Relaxed structures from a DFT study of one CH4 molecule in hydrogenated amorphous carbon (a-C:H) with 36% H (modelled as C96H54)

They can include metastable forms, forms that only their symmetry keeps from distorting, and reference structures, such as a clean host or a free molecule. Many lattices were held, and may come from another functional. Learned potentials proposed many of the starting structures, and made any amorphous part.

A cell of the film with one added CH4 (97 C and 58 H atoms), relaxed in r2SCAN+rVV10:
155
Lattice="10.2548 -0.0977 -0.2893 -0.0942 10.4037 0.2877 -0.2813 0.2827 10.4784" pbc="T T T"
C 7.5 5.32 -0.044
C 7.933 1.708 0.382
C 5.539 1.953 0.383
C 8.118 3.026 0.376
H 2.413 9.053 0.449
C 4.834 5.1 0.512
C 6.386 10.135 0.549
H 1.863 6.691 0.579
H 4.327 9.34 0.662
H 10.127 0.415 0.8
C 3.093 1.21 0.783
H 0.836 4.388 0.87
C 4.535 0.985 1.088
H 4.524 5.948 1.12
C 5.025 9.946 1.242
H 7.378 7.686 1.333
H 8.118 9.312 1.322
C 7.726 5.114 1.436
C 8.248 0.919 1.646
C 0.498 3.616 1.556
C 4.841 3.996 1.578
C 2.489 2.016 1.658
C 8.17 3.7 1.708
H 4.971 7.286 1.694
C 7.408 10.044 1.665
C 9.738 0.492 1.826
C 1.131 2.462 1.804
C 5.715 2.756 1.758
H 9.506 8.779 1.827
H 1.339 8.688 2.035
C 9.629 3.732 2.267
C 3.741 3.91 2.341
C 7.08 7.391 2.344
C 4.736 1.727 2.444
H 2.973 4.681 2.387
C 7.413 5.918 2.465
C 5.545 7.677 2.538
C 7.048 2.947 2.584
C 5.34 9.216 2.596
C 9.835 9.421 2.649
H 9.767 4.721 2.713
H 3.023 7.606 2.687
C 0.374 1.636 2.812
C 3.439 2.506 2.787
H 1.653 10.125 2.919
C 7.671 1.591 2.977
C 1.078 9.191 2.971
C 6.756 9.652 2.956
C 9.967 2.641 3.305
C 7.565 8.437 3.439
H 3.423 9.887 3.411
H 1.057 1.115 3.483
C 6.696 0.5 3.623
C 5.113 0.821 3.611
C 4.466 9.809 3.702
C 7.148 5.29 3.819
C 5.162 6.926 3.788
C 2.833 7.737 3.753
C 9.013 8.818 3.825
H 1.279 4.16 3.866
H 9.521 7.85 3.948
C 8.752 2.07 3.976
C 6.912 3.725 3.953
C 1.722 8.422 4.075
C 5.824 5.855 4.245
C 3.093 2.249 4.254
H 7.148 8.02 4.355
H 9.123 1.207 4.51
C 0.827 3.422 4.535
C 4.062 7.487 4.621
C 8.358 5.486 4.722
C 5.647 3.649 4.783
H 8.828 6.456 4.838
C 4.277 1.467 4.877
C 8.084 3.128 4.862
C 2.007 2.566 5.011
C 4.627 8.962 4.974
C 8.955 4.342 5.077
C 5.146 4.879 5.065
C 6.82 10.236 5.247
C 9.182 9.474 5.253
C 5.326 2.397 5.466
C 1.326 8.559 5.513
C 6 9.204 5.547
C 0.149 4.245 5.68
H 0.949 7.543 5.737
C 3.622 0.453 5.785
H 0.661 5.209 5.782
C 3.714 6.654 5.849
C 4.122 5.368 5.944
C 0.156 9.379 6.073
C 8.051 10.202 6.125
H 9.609 1.423 6.208
C 3.859 9.426 6.186
C 6.273 1.964 6.305
C 7.687 2.457 6.287
C 2.554 0.691 6.542
C 8.592 1.175 6.5
C 1.948 2.045 6.458
C 2.522 8.721 6.523
H 0.267 3.733 6.636
H 0.928 2.038 6.836
H 3.765 4.736 6.759
H 6.101 1.086 6.906
C 6.167 8.69 6.939
C 2.891 7.288 6.968
H 6.201 7.59 7.005
H 2.493 2.752 7.111
H 1.988 6.688 7.092
H 8.723 7.642 7.239
C 7.504 9.367 7.375
C 8.026 3.313 7.497
C 4.814 9.288 7.477
C 0.506 9.575 7.478
C 1.992 9.784 7.549
H 8.648 1.024 7.582
H 9.095 3.396 7.69
H 9.29 5.517 7.677
H 5.044 10.312 7.781
H 0.421 6.728 7.979
C 8.594 8.467 7.954
H 4.581 6.71 8.137
H 7.244 10.107 8.14
H 6.132 3.703 8.312
C 3.664 7.265 8.32
C 7.212 3.803 8.439
C -0.066 5.913 8.506
C -0.284 9.177 8.491
H 0.626 5.072 8.601
C 4.023 8.7 8.634
H 8.229 8.024 8.889
C 2.716 9.534 8.889
H 6.345 1.517 9.117
H 5.591 5.525 9.105
H 3.592 4.611 9.154
H 9.929 6.178 9.212
H 3.041 10.51 9.27
C 2.949 6.654 9.497
H 4.629 8.716 9.545
H 8.826 4.505 9.561
C 7.761 4.311 9.75
C 0.308 9.214 9.874
C 3.335 5.275 9.993
H 7.782 6.46 10.043
C 1.828 8.873 9.976
H 4.806 2.896 10.111
C 5.745 5.876 10.128
H 5.624 6.965 10.075
C 6.397 1.426 10.205
C 2.091 7.41 10.191
H 6.299 9.646 10.271
H 0.157 10.223 10.29
H 2.312 1.131 10.367
H 2.493 4.823 10.523
H -0.242 8.533 10.54

A cell of the film with one added CH4 (97 C and 58 H atoms), relaxed in r2SCAN+rVV10:
155
Lattice="10.2548 -0.0977 -0.2893 -0.0942 10.4037 0.2877 -0.2813 0.2827 10.4784" pbc="T T T"
H 2.597 0.729 -0.009
C 7.515 5.344 -0.029
C 7.937 1.733 0.39
C 5.545 1.958 0.391
C 8.148 3.051 0.375
H 2.399 8.95 0.443
C 4.844 5.104 0.498
H 1.798 6.608 0.509
C 6.399 10.143 0.558
H 4.337 9.354 0.67
H 10.139 0.439 0.808
C 3.103 1.171 0.84
H 0.859 4.388 0.902
C 4.552 0.985 1.112
H 4.509 5.953 1.094
H 7.384 7.696 1.341
H 8.128 9.328 1.334
C 5.04 9.952 1.254
C 7.737 5.126 1.448
C 0.525 3.626 1.601
C 4.861 4.009 1.575
C 8.253 0.937 1.657
C 2.507 2.01 1.69
C 8.188 3.714 1.717
H 4.98 7.291 1.7
C 7.417 10.059 1.676
C 9.744 0.51 1.834
C 5.733 2.767 1.762
H 9.51 8.794 1.826
C 1.153 2.469 1.853
H 1.342 8.712 2.027
C 9.641 3.744 2.29
C 3.761 3.924 2.338
H 2.989 4.691 2.381
C 7.087 7.401 2.353
C 4.76 1.739 2.456
C 7.419 5.929 2.476
C 5.552 7.685 2.546
C 7.063 2.959 2.59
C 5.35 9.222 2.604
C 9.839 9.437 2.648
H 9.773 4.731 2.742
H 3.022 7.615 2.678
C 0.378 1.641 2.841
C 3.467 2.522 2.793
H 1.656 10.144 2.919
C 7.68 1.602 2.992
C 1.082 9.209 2.966
C 6.764 9.663 2.966
C 9.971 2.652 3.326
C 7.572 8.448 3.446
H 3.432 9.899 3.413
H 1.042 1.11 3.523
C 6.703 0.507 3.637
C 5.125 0.828 3.621
C 2.832 7.749 3.744
C 4.472 9.816 3.707
C 7.15 5.302 3.829
C 5.162 6.933 3.793
C 9.018 8.837 3.828
H 1.283 4.178 3.863
C 8.756 2.082 3.998
C 6.916 3.738 3.959
H 9.53 7.871 3.956
C 1.724 8.438 4.067
C 3.111 2.259 4.248
C 5.823 5.863 4.252
H 7.159 8.031 4.362
H 9.125 1.226 4.543
C 0.84 3.439 4.535
C 4.054 7.49 4.618
C 8.363 5.498 4.727
C 5.645 3.655 4.782
H 8.837 6.469 4.832
C 4.282 1.47 4.881
C 8.082 3.144 4.871
C 2.022 2.575 4.992
C 4.627 8.964 4.979
C 8.962 4.356 5.081
C 5.137 4.884 5.061
C 9.185 9.499 5.255
C 6.82 10.237 5.263
C 5.321 2.405 5.469
C 1.325 8.575 5.503
C 6 9.202 5.553
C 0.159 4.26 5.683
H 0.941 7.561 5.724
C 3.628 0.455 5.793
H 0.668 5.226 5.789
C 3.683 6.648 5.835
C 4.096 5.363 5.927
C 0.159 9.396 6.068
C 8.047 10.207 6.144
C 3.862 9.425 6.194
H 9.59 1.432 6.287
C 6.262 1.983 6.317
C 7.669 2.49 6.294
C 1.921 2.029 6.411
C 2.552 0.692 6.539
C 8.561 1.196 6.539
C 2.518 8.724 6.52
H 0.282 3.738 6.631
H 0.879 1.981 6.698
H 3.73 4.722 6.731
H 6.096 1.1 6.916
C 6.166 8.672 6.939
C 2.862 7.283 6.959
H 6.19 7.572 6.989
H 2.378 2.75 7.111
H 1.937 6.71 7.108
H 8.76 7.588 7.162
C 7.519 9.323 7.375
C 7.986 3.408 7.461
C 4.814 9.272 7.487
C 0.506 9.566 7.476
H 8.57 1.047 7.623
H 9.036 3.656 7.56
C 1.988 9.781 7.55
H 5.049 10.292 7.801
C 8.614 8.391 7.905
H 4.568 6.688 8.107
H 7.285 10.032 8.178
C 3.652 7.239 8.302
H 0.512 3.368 8.433
H 6.13 3.589 8.43
C 7.198 3.811 8.463
C -0.282 9.121 8.473
C 4.012 8.673 8.636
H 0.761 1.625 8.686
H 8.252 7.911 8.823
C 2.701 9.503 8.892
H 6.355 1.52 9.124
H 3.632 4.569 9.141
H 5.621 5.542 9.101
C 0.664 2.593 9.18
H 3.017 10.47 9.302
H 8.848 4.569 9.518
C 2.93 6.599 9.458
H 4.611 8.681 9.553
H 1.577 2.825 9.719
C 7.788 4.347 9.747
H -0.182 2.57 9.863
C 0.287 9.147 9.863
C 3.354 5.237 9.97
C 1.802 8.809 9.955
H 4.804 2.895 10.121
C 5.76 5.893 10.127
H 7.794 6.492 10.075
H 5.634 6.981 10.073
C 2.038 7.335 10.133
C 6.407 1.435 10.211
H 6.314 9.654 10.282
H 0.12 10.146 10.297
H 2.522 4.774 10.504
H -0.259 8.445 10.509

A cell of the film with one added CH4 (97 C and 58 H atoms), relaxed in r2SCAN+rVV10:
155
Lattice="10.2548 -0.0977 -0.2893 -0.0942 10.4037 0.2877 -0.2813 0.2827 10.4784" pbc="T T T"
C 7.598 5.421 -0.05
H 2.851 4.683 0.137
C 8.016 1.816 0.374
C 5.641 2.058 0.406
C 8.231 3.132 0.359
H 2.437 9.145 0.408
C 4.933 5.207 0.518
C 6.464 10.236 0.536
H 1.874 6.792 0.57
H 4.395 9.455 0.645
H 10.2 0.521 0.779
C 3.179 1.305 0.794
H 0.927 4.487 0.867
C 4.623 1.088 1.091
H 4.673 6.061 1.137
C 5.102 10.047 1.231
H 7.436 7.77 1.311
H 8.19 9.409 1.312
C 7.804 5.204 1.429
C 0.584 3.713 1.547
C 8.323 1.017 1.642
C 4.944 4.098 1.582
C 2.58 2.12 1.662
C 8.256 3.793 1.7
H 5.03 7.386 1.684
C 7.482 10.143 1.655
C 9.813 0.591 1.808
C 1.217 2.559 1.8
C 5.814 2.85 1.773
H 9.59 8.879 1.793
H 1.435 8.841 2.002
C 9.709 3.83 2.253
C 3.842 4.015 2.34
C 7.143 7.478 2.325
C 4.824 1.825 2.449
H 3.074 4.787 2.385
C 7.483 6.006 2.456
C 5.611 7.766 2.528
C 7.141 3.037 2.588
H 3.107 7.711 2.647
C 5.412 9.306 2.582
C 9.908 9.517 2.622
H 9.849 4.818 2.7
C 0.449 1.732 2.798
C 3.537 2.618 2.786
C 6.827 9.742 2.942
C 7.756 1.676 2.984
C 1.153 9.294 2.957
H 1.723 10.232 2.962
C 10.046 2.741 3.29
C 7.633 8.523 3.412
H 3.492 9.975 3.384
H 1.126 1.206 3.473
C 6.77 0.578 3.624
C 5.184 0.901 3.607
C 2.9 7.813 3.713
C 4.531 9.892 3.685
H 1.366 4.276 3.822
C 7.224 5.38 3.814
C 5.228 7.005 3.776
C 9.078 8.902 3.787
H 9.587 7.933 3.897
C 8.842 2.162 3.982
C 6.998 3.813 3.951
C 1.782 8.484 4.037
C 3.178 2.343 4.242
C 5.894 5.937 4.237
H 7.224 8.105 4.33
H 9.217 1.309 4.534
C 0.914 3.536 4.487
C 4.115 7.556 4.598
C 8.439 5.58 4.707
C 5.725 3.724 4.77
H 8.912 6.551 4.811
C 4.342 1.536 4.87
C 8.172 3.22 4.862
C 2.058 2.642 4.951
C 5.216 4.953 5.05
C 4.68 9.034 4.954
C 9.042 4.439 5.065
C 9.238 9.528 5.227
C 6.878 10.294 5.244
C 5.411 2.464 5.449
C 1.378 8.582 5.474
C 6.051 9.264 5.528
C 0.242 4.351 5.65
H 0.748 5.319 5.747
H 1.022 7.556 5.683
C 3.65 0.507 5.752
C 3.759 6.718 5.828
H 0.703 1.473 5.929
C 4.179 5.437 5.919
C 0.199 9.378 6.045
C 8.104 10.246 6.125
C 1.688 1.869 6.194
C 3.911 9.482 6.173
C 6.355 2.065 6.305
C 7.773 2.551 6.283
C 2.522 0.692 6.439
H 9.652 1.456 6.4
C 8.606 1.225 6.541
C 2.57 8.755 6.495
H 0.378 3.832 6.6
H 3.814 4.812 6.73
H 6.192 1.191 6.92
C 6.209 8.723 6.91
C 2.93 7.335 6.959
H 6.214 7.622 6.954
H 1.521 2.49 7.081
H 3.568 2.845 7.115
H 2.016 6.743 7.105
H 8.793 7.605 7.177
C 7.564 9.357 7.351
C 0.543 9.559 7.445
C 8.167 3.418 7.474
C 4.864 9.344 7.456
C 2.016 9.806 7.5
H 8.529 1.072 7.621
H 9.245 3.504 7.634
H 5.121 10.366 7.746
C 8.65 8.425 7.901
C 3.849 2.702 8.149
H 4.617 6.77 8.15
H 7.326 10.066 8.152
H 4.304 1.722 8.26
H 6.307 3.817 8.311
C 3.702 7.333 8.318
H 4.587 3.456 8.394
C 7.38 3.924 8.427
C -0.246 9.158 8.455
C 4.06 8.774 8.617
H 2.985 2.794 8.81
H 8.283 7.969 8.828
C 2.739 9.602 8.847
H 6.42 1.639 9.116
H 5.676 5.537 9.095
H 3.608 4.734 9.216
H 3.039 10.586 9.217
C 2.984 6.748 9.51
H 4.655 8.805 9.535
H 8.984 4.668 9.562
C 7.916 4.438 9.737
C 0.324 9.274 9.839
C 1.844 8.956 9.942
C 3.394 5.401 10.047
H 5.704 7.023 9.989
C 5.835 5.939 10.1
H 7.863 6.583 10.067
C 6.482 1.531 10.202
H 4.927 3.025 10.163
C 2.097 7.499 10.173
H 0.15 10.298 10.208
H 6.376 9.748 10.256
H 2.389 1.193 10.399
H -0.21 8.608 10.532

A cell of the film with one added CH4 (97 C and 58 H atoms), relaxed in r2SCAN+rVV10:
155
Lattice="10.2548 -0.0977 -0.2893 -0.0942 10.4037 0.2877 -0.2813 0.2827 10.4784" pbc="T T T"
C 7.437 5.235 -0.061
H 2.683 4.529 0.088
C 7.88 1.644 0.399
C 5.485 1.895 0.391
C 8.088 2.96 0.391
C 4.766 5.048 0.507
H 1.675 6.649 0.52
H 2.402 8.975 0.484
C 6.328 10.073 0.573
H 4.269 9.286 0.687
H 10.059 0.343 0.823
C 3.039 1.154 0.793
H 0.772 4.31 0.85
C 4.48 0.931 1.101
H 4.507 5.913 1.115
H 7.291 7.645 1.34
H 8.06 9.251 1.347
C 4.967 9.893 1.265
C 7.652 5.048 1.42
C 0.435 3.545 1.543
C 4.772 3.944 1.574
C 8.186 0.859 1.666
C 2.432 1.955 1.667
C 8.112 3.641 1.716
H 4.88 7.242 1.727
C 7.348 9.983 1.688
C 9.675 0.431 1.849
C 1.071 2.395 1.805
C 5.654 2.705 1.762
H 9.437 8.718 1.866
H 1.268 8.616 2.074
C 9.575 3.676 2.26
C 3.674 3.856 2.339
C 6.999 7.335 2.348
H 2.902 4.623 2.382
C 7.316 5.855 2.439
C 4.678 1.678 2.454
C 6.987 2.89 2.589
C 5.47 7.631 2.563
C 5.275 9.167 2.621
H 9.728 4.668 2.691
H 2.95 7.557 2.728
C 9.768 9.366 2.683
C 0.316 1.578 2.821
C 3.38 2.454 2.794
H 1.588 10.066 2.934
C 7.61 1.537 2.985
C 1.011 9.134 3.003
C 6.694 9.596 2.979
C 9.911 2.59 3.306
H 3.36 9.843 3.435
H 0.999 1.062 3.496
C 7.497 8.376 3.463
C 6.638 0.45 3.638
C 5.054 0.776 3.625
C 4.403 9.765 3.726
H 1.236 4.096 3.837
C 7.079 5.229 3.793
C 5.098 6.883 3.816
C 2.767 7.696 3.796
C 8.945 8.764 3.861
C 8.694 2.017 3.977
C 6.843 3.669 3.956
H 9.465 7.804 3.984
C 1.655 8.38 4.117
C 3.039 2.207 4.262
C 5.762 5.806 4.256
H 7.073 7.959 4.375
H 9.066 1.151 4.505
C 0.782 3.376 4.523
C 8.35 5.409 4.593
H 8.866 6.36 4.623
C 4.001 7.447 4.657
C 5.583 3.599 4.791
C 4.218 1.426 4.89
C 8.028 3.075 4.868
C 1.954 2.528 5.015
C 8.913 4.284 5.027
C 4.563 8.928 5.009
C 5.077 4.83 5.071
C 9.11 9.414 5.293
C 6.762 10.199 5.266
C 5.271 2.35 5.482
C 0.105 4.223 5.644
C 1.255 8.523 5.554
C 5.928 9.186 5.588
H 0.596 5.202 5.705
C 3.545 0.421 5.791
H 0.883 7.506 5.781
C 3.647 6.611 5.882
C 4.056 5.322 5.96
C 0.085 9.338 6.119
C 7.991 10.162 6.146
H 9.565 1.374 6.169
C 3.782 9.399 6.211
C 6.226 1.913 6.313
C 7.645 2.396 6.292
H 7.507 6.857 6.345
C 8.558 1.125 6.491
C 1.888 2.023 6.466
C 2.486 0.667 6.557
H 0.239 3.753 6.621
C 2.453 8.69 6.555
H 6.79 5.283 6.689
H 0.869 2.03 6.847
H 3.699 4.681 6.769
H 6.047 1.039 6.916
C 2.819 7.254 7.002
C 6.063 8.731 7.002
H 2.442 2.73 7.112
C 7.441 6.056 7.074
H 6.01 7.654 7.096
H 8.433 5.644 7.238
H 1.902 6.668 7.15
C 7.426 9.387 7.428
C 8.001 3.208 7.519
H 8.742 7.697 7.491
C 4.721 9.316 7.52
C 0.446 9.577 7.517
H 8.651 0.984 7.57
C 1.929 9.762 7.575
H 9.071 3.371 7.664
H 4.894 10.349 7.831
H 7.054 6.433 8.016
C 8.542 8.573 8.105
H 7.152 10.171 8.143
H 4.51 6.684 8.178
C 9.918 9.187 8.281
H 6.116 3.497 8.384
C 3.595 7.244 8.35
C 7.193 3.636 8.486
C 3.95 8.685 8.667
C 2.651 9.515 8.92
H 6.294 1.44 9.135
H 5.507 5.334 9.098
H 8.186 8.213 9.079
H 3.467 4.571 9.178
H 2.978 10.49 9.299
H 8.8 4.461 9.541
C 2.847 6.625 9.508
H 4.56 8.696 9.575
C 7.739 4.227 9.754
C 0.286 9.329 9.936
C 3.236 5.248 10.014
H 7.71 6.382 10.034
H 5.554 6.84 9.964
C 1.761 8.861 9.999
H 4.752 2.832 10.114
C 5.674 5.757 10.092
C 6.345 1.36 10.223
C 1.942 7.374 10.159
H 6.239 9.583 10.296
H 0.241 10.361 10.316
H 2.263 1.077 10.376
H -0.305 8.723 10.635

A cell of the film with one added CH4 (97 C and 58 H atoms), relaxed in r2SCAN+rVV10:
155
Lattice="10.7473 0.3536 -0.4012 0.3643 10.5451 0.0131 -0.4098 0.0125 10.3852" pbc="T T T"
C 9.972 5.799 -0.051
H 1.183 2.828 0.003
C 3.366 7.905 0.177
C 0.417 7.988 0.207
C 9.768 10.337 0.172
H 3.515 2.189 0.307
H 5.824 2.432 0.323
C 6.387 5.489 0.273
C 7.704 5.806 0.262
C 8.07 8.324 0.376
H 1.207 4.955 0.475
H 10.506 1.62 0.558
H 3.815 3.895 0.637
H 2.6 6.022 0.774
C 10.29 8.073 0.763
C 6.657 8.747 0.779
C 5.448 6.582 0.898
C 9.695 1.037 1.014
H 8.804 1.681 0.98
C 8.263 6.936 1.048
C 9.252 9.117 0.995
C 9.778 6.723 1.137
H 3.233 8.251 1.209
H 6.684 9.726 1.276
H 4.636 6.089 1.441
C 6.19 7.626 1.784
H 4.196 1.395 2.183
C 7.511 7.116 2.307
C 8.883 9.341 2.436
C 9.995 0.813 2.515
C 10.305 6.29 2.485
H 1.618 1.894 2.58
H 3.54 3.743 2.728
H 0.364 5.207 2.823
H 4.88 9.099 2.778
H 7.415 6.2 2.902
H 9.812 1.783 2.994
C 5.529 8.249 3.026
H 5.837 2.864 3.145
C 9.339 10.394 3.139
C 1.758 0.986 3.18
H 10.587 3.862 3.232
C 8.034 8.25 3.169
C 0.71 0.149 3.31
C 4.373 1.28 3.26
H 5.095 0.463 3.374
H 4.451 5.841 3.39
H 8.039 3.8 3.485
H 7.777 2.016 3.561
H 4.91 7.544 3.587
C 3.953 3.705 3.745
C 9.997 6.712 3.744
C 4.999 2.576 3.793
C 6.735 8.679 3.843
H 1.213 9.789 3.921
C 3.048 0.936 3.996
C 4.658 4.99 4.026
H 1.865 3.372 4.123
C 10.077 3.932 4.182
C 9.056 7.772 4.166
C 8.732 3.919 4.309
C 7.687 1.383 4.427
H 3.491 10.471 4.43
C 8.652 10.735 4.419
C 2.782 3.353 4.724
C 10.689 6.156 4.916
C 5.573 5.046 4.995
C 6.823 9.219 5.05
C 2.937 1.911 5.229
H 6.158 5.949 5.178
C 5.457 2.48 5.259
H 2.257 5.305 5.291
C 9.198 8.511 5.293
H 0.812 1.496 5.37
C 10.65 4.636 5.392
C 6.752 1.663 5.53
C 8.21 9.66 5.491
H 2.646 8.915 5.563
C 8.35 4.203 5.682
H 4.062 7.848 5.665
H 5.962 9.415 5.684
H 6.371 0.689 5.778
C 2.479 4.379 5.832
H 0.438 8.841 5.797
C 5.741 3.879 5.913
C 1.687 1.521 6.026
C 10.555 8.483 5.966
C 4.273 1.84 6.065
H 4.466 0.773 6.243
C 0.3 6.706 6.242
C 3.384 8.483 6.239
H 10.103 10.798 6.323
C 9.47 4.57 6.353
H 1.809 0.512 6.452
C 7.172 3.786 6.528
C 1.21 3.964 6.583
H 3.951 9.285 6.721
H 3.668 5.849 6.756
C 7.378 2.263 6.891
C 3.458 4.807 6.974
H 2.88 7.894 7.005
C 8.215 10.089 7.035
C 1.503 2.509 7.133
C 4.762 4.029 7.167
H 5.268 6.647 7.153
C 8.869 1.828 7.331
H 7.392 5.74 7.266
C 9.544 10.86 7.266
C 4.241 2.576 7.441
C 0.77 6.282 7.491
H 8.3 9.109 7.518
C 9.834 2.716 7.665
C 7.16 4.752 7.689
C 9.624 4.244 7.826
C 1.165 4.912 7.807
C 7.072 10.749 7.818
C 6.475 1.536 7.925
C -0.005 8.42 7.873
C 2.81 2.455 7.985
C 5.701 4.803 8.221
C 5.349 6.299 8.189
C 10.38 9.887 8.169
C 0.537 2.103 8.3
C 2.606 4.823 8.324
H 2.773 1.43 8.397
C 0.563 7.223 8.438
H 6.442 10.069 8.374
H 0.74 1.056 8.559
C 5.145 2 8.575
H 6.214 6.836 8.586
C 8.309 4.421 8.651
H 4.699 1.053 8.914
C 0.215 4.393 8.908
H 8.123 3.41 9.037
C 4.171 6.635 9.019
C 2.522 3.429 9.085
C 3.003 5.999 9.145
H 5.78 8.676 9.053
C 0.996 3.138 9.355
C 5.735 4.286 9.682
H 7.808 8.285 9.675
C 10.576 9.817 9.697
H 6.709 3.832 9.791
C 4.947 2.973 9.862
C 8.409 5.305 9.855
C 0.716 6.878 9.866
H 2.641 8.723 9.884
H 8.564 10.636 9.858
C 5.26 8.745 10.01
H 4.647 9.653 9.974
C 0.121 5.387 10.101
C 3.463 3.139 10.238
C 4.376 7.53 10.193
C 2.188 6.659 10.251
H 0.71 10.077 10.359

A cell of the film with one added CH4 (97 C and 58 H atoms), relaxed in r2SCAN+rVV10:
155
Lattice="10.7473 0.3536 -0.4012 0.3643 10.5451 0.0131 -0.4098 0.0125 10.3852" pbc="T T T"
C 9.972 5.803 -0.062
H 1.186 2.841 0.005
C 3.369 7.923 0.136
C 6.385 5.504 0.249
C 7.702 5.819 0.239
C 0.42 7.986 0.201
C 9.781 10.341 0.171
H 3.52 2.211 0.315
H 5.829 2.455 0.321
C 8.076 8.336 0.363
H 1.209 4.961 0.469
H 10.562 1.597 0.568
H 3.821 3.92 0.628
H 2.617 6.039 0.752
C 10.296 8.073 0.761
C 6.66 8.758 0.761
H 8.851 1.719 0.928
C 5.446 6.596 0.871
C 9.719 1.047 1.007
C 8.262 6.946 1.028
C 9.26 9.123 0.99
C 9.773 6.722 1.129
H 3.235 8.284 1.16
H 6.683 9.738 1.257
H 4.63 6.105 1.411
C 6.19 7.635 1.763
H 4.206 1.321 2.204
C 7.509 7.122 2.286
H 1.738 1.768 2.397
C 8.882 9.345 2.428
C 9.962 0.846 2.521
C 10.27 6.263 2.48
H 3.539 3.703 2.717
H 0.316 5.167 2.819
H 4.878 9.09 2.776
H 7.41 6.203 2.876
H 9.728 1.814 2.982
C 5.535 8.244 3.012
H 5.832 2.815 3.142
C 9.322 10.403 3.131
C 1.767 0.977 3.156
H 10.598 3.826 3.235
C 8.034 8.251 3.155
H 2.759 8.534 3.215
C 4.37 1.233 3.286
H 4.52 5.787 3.323
H 2.549 6.761 3.293
C 0.66 0.246 3.393
H 5.089 0.42 3.43
H 8.045 3.78 3.478
H 7.753 2.011 3.564
H 4.929 7.529 3.574
C 3.954 3.674 3.733
C 9.968 6.687 3.74
C 4.994 2.54 3.795
C 2.315 7.714 3.775
H 1.234 7.833 3.785
C 6.735 8.676 3.829
C 3.035 0.918 4.014
C 4.683 4.953 3.991
H 1.865 3.345 4.111
C 10.081 3.907 4.181
C 9.048 7.767 4.155
H 1.108 10.028 4.18
C 8.736 3.897 4.304
C 7.672 1.377 4.43
C 8.639 10.732 4.415
H 3.45 10.453 4.464
C 2.78 3.337 4.717
H 2.705 7.706 4.797
C 10.665 6.137 4.913
C 5.587 5.018 4.968
C 6.815 9.208 5.041
H 6.19 5.913 5.129
C 2.932 1.9 5.236
C 5.451 2.463 5.262
H 2.244 5.289 5.273
C 9.191 8.508 5.282
H 0.81 1.482 5.389
C 10.647 4.618 5.389
C 6.745 1.651 5.536
C 8.2 9.654 5.485
C 8.35 4.187 5.675
H 5.948 9.394 5.674
H 6.367 0.677 5.787
C 2.474 4.369 5.818
H 0.442 8.823 5.797
C 5.738 3.866 5.904
C 1.689 1.511 6.039
C 10.544 8.473 5.959
C 4.267 1.831 6.071
C 0.279 6.693 6.235
H 4.455 0.762 6.258
C 9.469 4.553 6.347
H 10.096 10.793 6.317
H 1.819 0.501 6.466
C 7.169 3.777 6.52
C 1.208 3.955 6.578
H 3.66 5.851 6.731
C 7.376 2.257 6.892
C 3.454 4.807 6.955
C 8.208 10.085 7.032
C 1.504 2.504 7.139
H 5.269 6.645 7.114
C 4.759 4.03 7.154
H 7.395 5.736 7.244
C 8.869 1.823 7.331
C 9.54 10.855 7.262
C 4.239 2.578 7.441
C 0.767 6.278 7.479
H 8.294 9.105 7.515
C 9.834 2.711 7.668
C 7.159 4.751 7.673
C 9.623 4.239 7.821
C 1.164 4.91 7.797
C 7.07 10.749 7.822
C 6.475 1.536 7.929
C -0.015 8.412 7.865
C 2.811 2.458 7.989
C 5.699 4.81 8.201
C 5.349 6.308 8.155
C 10.376 9.88 8.162
C 0.539 2.102 8.306
C 2.606 4.829 8.309
H 2.775 1.437 8.409
C 0.559 7.219 8.427
H 6.442 10.072 8.381
H 6.216 6.846 8.547
H 0.743 1.057 8.57
C 5.146 2.007 8.577
C 8.306 4.424 8.639
H 4.7 1.063 8.921
C 0.216 4.394 8.901
H 8.117 3.415 9.031
C 4.172 6.652 8.984
H 5.799 8.676 9.033
C 2.524 3.439 9.082
C 3.005 6.012 9.118
C 0.997 3.143 9.355
C 5.732 4.3 9.665
H 7.819 8.302 9.662
C 10.581 9.814 9.69
H 6.706 3.847 9.773
C 8.408 5.313 9.839
H 2.646 8.728 9.827
C 4.949 2.988 9.857
C 0.717 6.879 9.853
H 4.661 9.664 9.938
H 8.577 10.645 9.859
C 5.27 8.753 9.984
C 0.123 5.39 10.094
C 3.466 3.158 10.236
C 2.195 6.671 10.226
C 4.38 7.543 10.161
H 0.72 10.07 10.343
